Relaxed structures from a DFT study of the gas-phase ligand exchange InCl3 + Al(CH3)3 → In(CH3)Cl2 + Al(CH3)2Cl

They can include metastable forms and fragments. Learned potentials proposed many of the starting structures.

A free molecule (1 C, 2 Cl, 3 H and 1 In atoms, singlet), relaxed in ωB97X-D3(BJ):
7
pbc="F F F"
In -0.878 0.355 0.298
C 0.991 -0.394 -0.348
H 0.85 -1.372 -0.829
H 1.454 0.309 -1.052
H 1.647 -0.522 0.526
Cl -1.576 2.546 0.044
Cl -2.488 -0.921 1.361

The products' complex (1 Al, 3 C, 3 Cl, 9 H and 1 In atoms, singlet), relaxed in ωB97X-D3(BJ):
17
pbc="F F F"
In -1.064 -0.945 1.735
Cl -3.247 -1.453 2.285
Cl -0.851 -1.656 -0.664
Cl -1.197 1.371 0.772
Al -0.215 0.508 -1.122
C 0.752 -1.229 2.778
H 0.57 -1.722 3.742
H 1.423 -1.85 2.168
H 1.224 -0.251 2.95
C 1.7 0.57 -0.796
H 2.077 1.607 -0.807
H 1.966 0.136 0.183
H 2.258 0.008 -1.564
C -1.197 1.129 -2.673
H -2.28 0.954 -2.562
H -1.05 2.211 -2.836
H -0.869 0.613 -3.591

The reactants' complex (1 Al, 3 C, 3 Cl, 9 H and 1 In atoms, singlet), relaxed in ωB97X-D3(BJ):
17
pbc="F F F"
In 3.038 0.36 -1.399
Cl 2.467 -0.115 -3.587
Cl 3.415 2.566 -0.822
Cl 4.125 -1.277 -0.183
Al -1.051 -0.12 0.489
C -1.26 -1.649 1.667
H -1.836 -2.444 1.16
H -0.299 -2.091 1.975
H -1.827 -1.39 2.577
C -2.414 1.193 0.06
H -2.08 2.21 0.335
H -3.372 1.007 0.57
H -2.61 1.218 -1.027
C 0.73 0.115 -0.371
H 1.395 0.358 0.475
H 0.952 -0.87 -0.814
H 0.627 0.929 -1.105
